Relaxed structures: P-3m1 HfS2(0001) on I-42d CuGaS2(101)

8 cells of HfS2(0001) on 3 of CuGaS2(101), with [1-100] along [11-1]; the film is strained by +2.5% and −0.2% in the plane and −0.6% along its normal. The learned potential PET-MAD placed the film on the substrate, for up to three pairs of terminations. DFT then relaxed up to 6 Å on each side of the interface, with the rest of the substrate held and the rest of the film rigid, and the same atoms of each slab alone.

The interface (30 Cu, 30 Ga, 32 Hf and 124 S atoms), relaxed in r2SCAN+rVV10:
216
Lattice="-2.6528 5.8653 0 -13.2638 -5.8653 0 0 0 60.48" pbc="T T F"
S -14.59 -0.834 7.505
S -9.284 -0.834 7.505
S -3.979 -0.834 7.505
S -11.998 -3.13 8.492
S -9.345 2.735 8.492
S -4.04 2.735 8.492
Ga -13.644 0.771 8.63
Ga -8.339 0.771 8.63
Ga -3.034 0.771 8.63
Ga -10.619 -1.472 9.184
Ga -5.313 -1.472 9.184
Ga -2.661 4.394 9.184
S -11.863 0.371 9.913
S -6.557 0.371 9.913
S -1.252 0.371 9.913
Cu -13.165 -3.69 10.373
Cu -10.512 2.175 10.373
Cu -5.207 2.175 10.373
S -14.603 -1.992 11.014
S -9.297 -1.992 11.014
S -6.644 3.873 11.014
Cu -13.297 -0.219 11.595
Cu -7.991 -0.219 11.595
Cu -2.686 -0.22 11.595
S -11.937 -4.296 12.207
S -9.284 1.569 12.207
S -3.979 1.569 12.207
Ga -10.611 -2.533 12.797
Ga -7.958 3.332 12.797
Ga -2.653 3.332 12.797
S -11.94 -0.767 13.388
S -6.634 -0.767 13.388
S -3.982 5.098 13.388
Ga -13.264 -4.866 13.979
Ga -10.611 0.999 13.979
Ga -5.306 0.999 13.979
S -9.285 -3.099 14.573
S -6.632 2.767 14.573
S -1.326 2.767 14.573
Cu -13.264 -1.333 15.162
Cu -7.958 -1.333 15.162
Cu -5.306 4.532 15.162
S -14.588 0.433 15.754
S -9.282 0.433 15.754
S -3.977 0.433 15.754
Cu -10.611 -3.666 16.345
Cu -7.958 2.199 16.345
Cu -2.653 2.199 16.345
S -11.937 -1.901 16.935
S -6.632 -1.901 16.935
S -3.979 3.964 16.935
Ga -10.611 -0.134 17.528
Ga -5.306 -0.134 17.528
Ga -2.653 5.732 17.528
S -11.94 1.633 18.12
S -6.634 1.633 18.12
S -1.329 1.633 18.12
Ga -13.264 -2.466 18.711
Ga -7.958 -2.466 18.711
Ga -5.306 3.399 18.711
S -14.59 -0.699 19.305
S -9.285 -0.699 19.305
S -3.979 -0.699 19.305
Cu -13.264 1.066 19.894
Cu -7.958 1.066 19.894
Cu -2.653 1.066 19.894
S -11.935 -3.033 20.486
S -9.282 2.832 20.486
S -3.977 2.832 20.486
Cu -10.611 -1.267 21.077
Cu -5.306 -1.267 21.077
Cu -2.653 4.599 21.077
S -11.937 0.499 21.667
S -6.632 0.499 21.667
S -1.326 0.499 21.667
Ga -13.264 -3.599 22.26
Ga -10.611 2.266 22.26
Ga -5.306 2.266 22.26
S -14.593 -1.833 22.852
S -9.287 -1.833 22.852
S -6.634 4.032 22.852
Ga -13.264 -0.067 23.443
Ga -7.958 -0.067 23.443
Ga -2.653 -0.067 23.443
S -11.937 -4.165 24.037
S -9.285 1.701 24.037
S -3.979 1.701 24.037
Cu -10.611 -2.4 24.626
Cu -7.958 3.466 24.626
Cu -2.653 3.466 24.626
S -11.932 -0.643 25.219
S -6.622 -0.639 25.221
S -3.964 5.238 25.224
Cu -13.261 -4.72 25.83
Cu -10.608 1.117 25.806
Cu -5.294 1.119 25.813
S -6.602 2.912 26.348
S -9.264 -2.957 26.356
S -1.335 2.917 26.397
Ga -13.251 -1.22 27.006
Ga -7.938 -1.229 27.008
Ga -5.285 4.648 27.004
S -9.229 0.573 27.535
S -14.517 0.596 27.554
S -3.93 0.579 27.554
Ga -10.502 -3.509 28.191
Ga -7.864 2.332 28.155
Ga -2.581 2.326 28.234
S -11.902 -1.764 28.807
S -6.59 -1.789 28.803
S -3.983 4.089 28.837
Cu -5.592 0.213 28.932
Cu -0.252 0.191 28.921
Cu -10.866 0.228 28.952
S -9.4 -4.121 30.005
S -6.813 1.704 29.988
S -1.469 1.656 30.018
Cu -7.585 -2.97 30.422
Cu -13.16 -2.725 30.355
Cu -5.462 3.407 30.369
S -9.419 2.504 32.535
S -6.01 3.971 32.543
S -13.013 -2.623 32.638
S -9.731 -1.184 32.618
S -6.371 0.257 32.634
S -12.72 1.01 32.737
S -3.076 1.765 32.67
S -2.723 5.435 32.65
Hf -7.614 -1.413 34.036
Hf -4.291 0.053 34.046
Hf -7.273 2.228 33.983
Hf -10.907 -2.896 34.106
Hf -13.913 -0.683 34.127
Hf -10.62 0.756 34.06
Hf -0.987 1.488 34.093
Hf -3.94 3.702 34.054
S -5.486 -1.723 35.42
S -8.482 0.544 35.431
S -5.209 1.991 35.44
S -12.162 -4.6 35.516
S -8.781 -3.133 35.482
S -11.783 -0.958 35.518
S -2.204 -0.235 35.483
S -1.858 3.441 35.505
S -13.014 -2.679 38.488
S -9.697 -1.213 38.488
S -6.382 0.254 38.488
S -12.682 0.987 38.488
S -3.066 1.72 38.488
S -9.366 2.453 38.488
S -6.05 3.92 38.488
S -2.734 5.386 38.488
Hf -10.915 -2.936 39.906
Hf -7.599 -1.47 39.906
Hf -13.899 -0.737 39.906
Hf -4.283 -0.004 39.906
Hf -10.583 0.73 39.906
Hf -0.967 1.463 39.906
Hf -7.267 2.196 39.906
Hf -3.951 3.662 39.906
S -12.129 -4.66 41.324
S -8.813 -3.193 41.324
S -5.497 -1.727 41.324
S -11.797 -0.994 41.324
S -2.181 -0.261 41.324
S -8.481 0.473 41.324
S -5.165 1.939 41.324
S -1.849 3.405 41.324
S -13.014 -2.679 44.338
S -9.697 -1.213 44.338
S -6.382 0.254 44.338
S -12.682 0.987 44.338
S -3.066 1.72 44.338
S -9.366 2.453 44.338
S -6.05 3.92 44.338
S -2.734 5.386 44.338
Hf -10.915 -2.936 45.756
Hf -7.599 -1.47 45.756
Hf -13.899 -0.737 45.756
Hf -4.283 -0.004 45.756
Hf -10.583 0.73 45.756
Hf -0.967 1.463 45.756
Hf -7.267 2.196 45.756
Hf -3.951 3.662 45.756
S -12.129 -4.66 47.174
S -8.813 -3.193 47.174
S -5.497 -1.727 47.174
S -11.797 -0.994 47.174
S -2.181 -0.261 47.174
S -8.481 0.473 47.174
S -5.165 1.939 47.174
S -1.849 3.405 47.174
S -13.01 -2.711 50.182
S -9.694 -1.245 50.182
S -6.378 0.222 50.182
S -12.678 0.955 50.182
S -3.062 1.688 50.182
S -9.362 2.421 50.182
S -6.046 3.887 50.182
S -2.73 5.354 50.182
Hf -10.91 -2.962 51.598
Hf -7.594 -1.496 51.598
Hf -13.894 -0.762 51.598
Hf -4.278 -0.029 51.598
Hf -10.578 0.704 51.598
Hf -0.962 1.437 51.598
Hf -7.263 2.17 51.598
Hf -3.946 3.636 51.598
S -12.127 -4.692 53.014
S -8.811 -3.225 53.014
S -5.495 -1.759 53.014
S -11.796 -1.026 53.014
S -2.179 -0.293 53.014
S -8.48 0.44 53.014
S -5.164 1.907 53.014
S -1.848 3.373 53.014

The strained slab of P-3m1 HfS2(0001) alone (32 Hf and 64 S atoms), relaxed in r2SCAN+rVV10:
96
Lattice="-2.6528 5.8653 0 -13.2638 -5.8653 0 0 0 33.6" pbc="T T F"
S -13.008 -2.627 6.624
S -9.692 -1.16 6.624
S -6.376 0.306 6.624
S -12.677 1.04 6.623
S -3.061 1.773 6.624
S -9.361 2.506 6.624
S -6.045 3.973 6.624
S -2.729 5.438 6.624
Hf -10.905 -2.887 8.04
Hf -7.59 -1.419 8.042
Hf -13.889 -0.688 8.04
Hf -4.274 0.047 8.042
Hf -10.573 0.779 8.04
Hf -0.957 1.512 8.04
Hf -7.258 2.247 8.038
Hf -3.942 3.711 8.041
S -12.122 -4.605 9.455
S -8.807 -3.139 9.456
S -5.491 -1.672 9.455
S -11.791 -0.939 9.455
S -2.175 -0.206 9.456
S -8.475 0.528 9.455
S -5.159 1.994 9.455
S -1.843 3.46 9.455
S -13.006 -2.666 12.451
S -9.69 -1.199 12.451
S -6.374 0.267 12.451
S -12.674 1 12.451
S -3.058 1.734 12.451
S -9.358 2.467 12.451
S -6.042 3.933 12.451
S -2.726 5.399 12.451
Hf -10.907 -2.923 13.869
Hf -7.591 -1.457 13.869
Hf -13.891 -0.723 13.869
Hf -4.275 0.01 13.869
Hf -10.575 0.743 13.869
Hf -0.959 1.476 13.869
Hf -7.259 2.209 13.869
Hf -3.943 3.676 13.869
S -12.121 -4.646 15.287
S -8.805 -3.18 15.287
S -5.489 -1.713 15.287
S -11.789 -0.98 15.287
S -2.173 -0.247 15.287
S -8.473 0.486 15.287
S -5.157 1.952 15.287
S -1.841 3.419 15.287
S -13.006 -2.666 18.301
S -9.69 -1.199 18.301
S -6.374 0.267 18.301
S -12.674 1 18.301
S -3.058 1.734 18.301
S -9.358 2.467 18.301
S -6.042 3.933 18.301
S -2.726 5.399 18.301
Hf -10.907 -2.923 19.719
Hf -7.591 -1.457 19.719
Hf -13.891 -0.723 19.719
Hf -4.275 0.01 19.719
Hf -10.575 0.743 19.719
Hf -0.959 1.476 19.719
Hf -7.259 2.209 19.719
Hf -3.943 3.676 19.719
S -12.121 -4.646 21.137
S -8.805 -3.18 21.137
S -5.489 -1.713 21.137
S -11.789 -0.98 21.137
S -2.173 -0.247 21.137
S -8.473 0.486 21.137
S -5.157 1.952 21.137
S -1.841 3.419 21.137
S -13.002 -2.698 24.145
S -9.686 -1.232 24.145
S -6.37 0.235 24.145
S -12.67 0.968 24.145
S -3.054 1.701 24.145
S -9.354 2.434 24.145
S -6.038 3.901 24.145
S -2.723 5.367 24.145
Hf -10.902 -2.949 25.561
Hf -7.586 -1.482 25.561
Hf -13.887 -0.749 25.561
Hf -4.27 -0.016 25.561
Hf -10.571 0.717 25.561
Hf -0.954 1.45 25.561
Hf -7.255 2.184 25.561
Hf -3.939 3.65 25.561
S -12.119 -4.678 26.977
S -8.803 -3.212 26.977
S -5.487 -1.746 26.977
S -11.788 -1.012 26.977
S -2.172 -0.279 26.977
S -8.472 0.454 26.977
S -5.156 1.92 26.977
S -1.84 3.386 26.977

The interface (30 Cu, 30 Ga, 32 Hf and 124 S atoms), relaxed in r2SCAN+rVV10:
216
Lattice="-2.6528 5.8653 0 -13.2638 -5.8653 0 0 0 60.48" pbc="T T F"
S -12.258 1.563 7.277
S -6.952 1.563 7.277
S -1.647 1.563 7.277
Cu -13.337 -5.598 7.831
Cu -10.684 0.267 7.831
Cu -5.378 0.267 7.831
Cu -13.569 -3.011 8.483
Cu -8.263 -3.011 8.483
Cu -5.611 2.854 8.483
S -14.495 -0.915 8.783
S -9.19 -0.915 8.783
S -3.884 -0.915 8.783
Ga -13.179 0.956 9.234
Ga -7.873 0.956 9.234
Ga -2.568 0.956 9.234
S -11.903 -3.18 9.94
S -9.251 2.685 9.94
S -3.945 2.685 9.94
Ga -10.619 -1.379 10.529
Ga -5.313 -1.379 10.529
Ga -2.66 4.486 10.529
S -11.946 0.38 11.114
S -6.64 0.38 11.114
S -1.335 0.38 11.114
Cu -13.263 -3.727 11.691
Cu -10.61 2.138 11.691
Cu -5.305 2.138 11.691
S -14.588 -1.967 12.29
S -9.282 -1.967 12.29
S -6.629 3.899 12.29
Cu -13.264 -0.2 12.882
Cu -7.958 -0.2 12.882
Cu -2.653 -0.2 12.882
S -11.937 -4.301 13.471
S -9.285 1.565 13.471
S -3.979 1.565 13.471
Ga -10.611 -2.533 14.065
Ga -7.958 3.332 14.065
Ga -2.653 3.332 14.065
S -11.94 -0.767 14.656
S -6.634 -0.767 14.656
S -3.982 5.098 14.656
Ga -13.264 -4.866 15.248
Ga -10.611 0.999 15.248
Ga -5.306 0.999 15.248
S -9.285 -3.099 15.841
S -6.632 2.767 15.841
S -1.326 2.767 15.841
Cu -13.264 -1.333 16.431
Cu -7.958 -1.333 16.431
Cu -5.306 4.532 16.431
S -14.588 0.433 17.022
S -9.282 0.433 17.022
S -3.977 0.433 17.022
Cu -10.611 -3.666 17.613
Cu -7.958 2.199 17.613
Cu -2.653 2.199 17.613
S -11.937 -1.901 18.203
S -6.632 -1.901 18.203
S -3.979 3.964 18.203
Ga -10.611 -0.134 18.797
Ga -5.306 -0.134 18.797
Ga -2.653 5.732 18.797
S -11.94 1.633 19.388
S -6.634 1.633 19.388
S -1.329 1.633 19.388
Ga -13.264 -2.466 19.979
Ga -7.958 -2.466 19.979
Ga -5.306 3.399 19.979
S -14.59 -0.699 20.573
S -9.285 -0.699 20.573
S -3.979 -0.699 20.573
Cu -13.264 1.066 21.162
Cu -7.958 1.066 21.162
Cu -2.653 1.066 21.162
S -11.935 -3.033 21.754
S -9.282 2.832 21.754
S -3.977 2.832 21.754
Cu -10.611 -1.267 22.345
Cu -5.306 -1.267 22.345
Cu -2.653 4.599 22.345
S -11.937 0.499 22.935
S -6.632 0.499 22.935
S -1.326 0.499 22.935
Ga -13.264 -3.599 23.528
Ga -10.611 2.266 23.528
Ga -5.306 2.266 23.528
S -14.593 -1.833 24.12
S -9.287 -1.833 24.12
S -6.634 4.032 24.12
Ga -13.251 -0.072 24.711
Ga -7.947 -0.074 24.709
Ga -2.638 -0.075 24.711
S -11.927 -4.173 25.304
S -9.279 1.686 25.304
S -3.966 1.689 25.301
Cu -10.606 -2.396 25.92
Cu -7.96 3.463 25.909
Cu -2.646 3.465 25.916
S -11.94 -0.623 26.49
S -6.633 -0.629 26.484
S -3.974 5.24 26.488
Cu -13.169 -4.792 27.138
Cu -10.515 1.067 27.144
Cu -5.206 1.057 27.131
S -14.492 -2.979 27.608
S -9.186 -2.984 27.607
S -6.535 2.868 27.586
Ga -2.644 -1.153 28.301
Ga -13.258 -1.124 28.317
Ga -7.944 -1.133 28.313
Ga -10.951 -3.381 28.905
Ga -8.296 2.473 28.887
Ga -2.996 2.454 28.891
S -14.639 0.532 29.018
S -9.323 0.52 29.018
S -4.022 0.5 29.002
S -11.87 -1.712 29.96
S -6.571 -1.743 29.961
S -3.96 4.077 29.968
S -9.917 -1.341 32.845
S -6.616 0.145 32.845
S -12.913 0.861 32.836
S -3.278 1.608 32.843
S -6.282 3.799 32.838
S -13.252 -2.807 32.879
S -9.591 2.323 32.857
S -2.95 5.285 32.883
Hf -4.511 -0.119 34.246
Hf -11.138 -3.059 34.272
Hf -7.822 -1.591 34.271
Hf -14.122 -0.86 34.287
Hf -10.803 0.604 34.26
Hf -1.19 1.345 34.305
Hf -7.494 2.08 34.276
Hf -4.178 3.549 34.268
S -12.341 -4.772 35.709
S -9.035 -3.316 35.686
S -5.721 -1.834 35.685
S -12.013 -1.109 35.692
S -2.424 -0.382 35.692
S -8.706 0.351 35.69
S -5.387 1.823 35.683
S -2.088 3.294 35.706
S -13.238 -2.843 38.703
S -9.922 -1.376 38.703
S -6.606 0.09 38.703
S -12.906 0.823 38.703
S -3.29 1.556 38.703
S -9.59 2.289 38.703
S -6.274 3.756 38.703
S -2.958 5.222 38.703
Hf -11.139 -3.1 40.121
Hf -7.823 -1.634 40.121
Hf -14.123 -0.901 40.121
Hf -4.507 -0.167 40.121
Hf -10.807 0.566 40.121
Hf -1.191 1.299 40.121
Hf -7.491 2.032 40.121
Hf -4.175 3.498 40.121
S -12.353 -4.823 41.539
S -9.037 -3.357 41.539
S -5.721 -1.891 41.539
S -12.021 -1.158 41.539
S -2.405 -0.424 41.539
S -8.705 0.309 41.539
S -5.389 1.775 41.539
S -2.074 3.241 41.539
S -13.238 -2.843 44.553
S -9.922 -1.376 44.553
S -6.606 0.09 44.553
S -12.906 0.823 44.553
S -3.29 1.556 44.553
S -9.59 2.289 44.553
S -6.274 3.756 44.553
S -2.958 5.222 44.553
Hf -11.139 -3.1 45.971
Hf -7.823 -1.634 45.971
Hf -14.123 -0.901 45.971
Hf -4.507 -0.167 45.971
Hf -10.807 0.566 45.971
Hf -1.191 1.299 45.971
Hf -7.491 2.032 45.971
Hf -4.175 3.498 45.971
S -12.353 -4.823 47.389
S -9.037 -3.357 47.389
S -5.721 -1.891 47.389
S -12.021 -1.158 47.389
S -2.405 -0.424 47.389
S -8.705 0.309 47.389
S -5.389 1.775 47.389
S -2.074 3.241 47.389
S -13.234 -2.875 50.397
S -9.918 -1.409 50.397
S -6.602 0.058 50.397
S -12.902 0.791 50.397
S -3.286 1.524 50.397
S -9.587 2.257 50.397
S -6.271 3.724 50.397
S -2.955 5.19 50.397
Hf -11.134 -3.126 51.813
Hf -7.819 -1.66 51.813
Hf -14.119 -0.926 51.813
Hf -4.503 -0.193 51.813
Hf -10.803 0.54 51.813
Hf -1.187 1.273 51.813
Hf -7.487 2.006 51.813
Hf -4.171 3.473 51.813
S -12.352 -4.856 53.229
S -9.036 -3.389 53.229
S -5.72 -1.923 53.229
S -12.02 -1.19 53.229
S -2.404 -0.457 53.229
S -8.704 0.277 53.229
S -5.388 1.743 53.229
S -2.072 3.209 53.229
